Relaxed surfaces of Ti4GeN3 (P63/mmc)

Miller indices refer to the conventional cell with roughly a = 3.0 Å, c = 22.8 Å. A slab's termination, or an adsorbate's site, needn't be the most stable one. Unless it was free, the lattice is the bulk crystal's, which may come from another functional.

A (20-23) slab (16 Ge, 48 N and 64 Ti atoms), relaxed in r2SCAN with the first 70 atoms held:
128
Lattice="3.0079 0 0 1.504 45.973 0 0 0 28.6791" pbc="T T F"
Ti 3.008 22.959 11.594
Ti 1.504 8.901 11.812
Ti 3.008 13.807 11.777
Ti 1.504 29.509 11.842
Ti 3.008 34.415 11.807
N 3.008 44.645 11.81
Ti 1.504 20.358 12.026
Ge 3.008 27.312 12.345
N 1.504 42.09 12.25
Ti 1.504 2.203 12.419
N 1.504 12.535 12.439
N 3.008 7.573 12.464
Ti 3.008 17.905 12.484
N 1.504 33.041 12.452
Ge 3.008 38.769 12.558
N 1.504 23.991 12.653
Ti 1.504 45.724 12.877
Ti 1.504 6.301 13.126
Ti 3.008 11.207 13.091
N 3.008 21.437 13.093
Ti 3.008 31.666 13.096
Ti 1.504 36.572 13.061
Ti 3.008 43.123 13.31
N 1.504 18.882 13.534
Ge 3.008 4.105 13.628
N 1.504 9.833 13.735
Ti 3.008 24.968 13.702
N 1.504 30.339 13.748
N 3.008 35.3 13.722
Ge 3.008 15.561 13.842
Ti 1.504 40.67 13.768
N 1.504 0.783 13.936
Ti 1.504 22.516 14.161
Ti 1.504 13.364 14.344
Ti 3.008 8.459 14.379
Ti 3.008 29.066 14.409
Ti 1.504 33.972 14.374
N 1.504 44.202 14.377
Ti 3.008 19.915 14.593
N 3.008 41.647 14.817
Ge 1.504 26.87 14.912
Ti 3.008 1.76 14.986
N 1.504 7.131 15.031
N 3.008 12.092 15.006
N 3.008 32.598 15.019
Ti 1.504 17.462 15.051
Ge 1.504 38.326 15.125
N 3.008 23.548 15.22
Ti 3.008 45.281 15.444
Ti 3.008 36.13 15.628
Ti 3.008 5.858 15.693
Ti 1.504 10.764 15.658
N 1.504 20.994 15.66
Ti 1.504 31.224 15.663
Ti 1.504 42.68 15.877
N 3.008 18.439 16.101
Ge 1.504 3.662 16.195
N 3.008 9.39 16.302
Ti 1.504 24.526 16.27
N 3.008 29.896 16.315
N 1.504 34.857 16.289
Ti 3.008 40.227 16.335
Ge 1.504 15.118 16.409
N 3.008 0.34 16.503
Ti 3.008 22.073 16.728
Ti 1.504 8.016 16.946
Ti 3.008 12.922 16.911
Ti 3.008 33.529 16.941
N 3.008 43.759 16.944
Ti 1.504 28.623 16.976
Ge 3.008 39.636 7.475
Ti 3.008 18.798 7.594
Ti 1.504 37.424 8.097
Ge 3.008 16.351 8.262
N 1.504 19.826 8.396
N 3.008 36.124 8.544
Ti 1.504 41.516 8.803
Ti 1.504 14.224 9.366
Ti 1.504 34.857 9.353
Ti 3.008 20.757 9.599
N 3.008 42.587 9.652
N 3.008 12.929 9.804
Ti 1.504 18.282 9.927
N 3.008 33.443 9.882
Ge 1.504 39.206 9.986
N 3.008 24.553 10.36
Ti 3.008 37.009 10.528
Ti 1.504 11.653 10.624
N 1.504 21.836 10.576
Ti 1.504 32.157 10.659
Ti 1.504 43.531 10.847
N 3.008 19.311 10.982
N 3.008 10.212 11.107
Ti 1.504 25.358 11.132
N 3.008 30.75 11.138
Ge 1.504 16.021 11.203
N 1.504 35.724 11.158
Ti 3.008 41.097 11.226
N 3.008 1.384 11.661
Ti 1.504 19.538 17.024
N 1.504 41.13 17.41
Ti 1.504 1.307 17.55
N 3.008 6.701 17.595
N 1.504 11.686 17.622
Ge 3.008 26.382 17.569
N 1.504 32.225 17.646
N 1.504 23.116 17.809
Ti 1.504 44.869 18.002
Ti 3.008 10.27 18.097
Ti 3.008 30.794 18.121
Ti 1.504 5.412 18.231
N 3.008 20.495 18.228
Ti 3.008 42.303 18.307
Ge 3.008 3.174 18.836
N 1.504 8.993 18.874
Ti 3.008 24.076 18.903
N 1.504 29.534 18.944
Ti 1.504 21.543 19.058
N 3.008 45.889 19.094
Ti 3.008 7.586 19.391
Ti 3.008 28.247 19.399
N 1.504 43.261 19.5
Ge 1.504 26.058 20.061
Ti 3.008 0.881 20.188
N 1.504 6.324 20.21
Ti 3.008 44.315 20.33
Ti 3.008 5.038 20.662
Ge 1.504 2.859 21.339
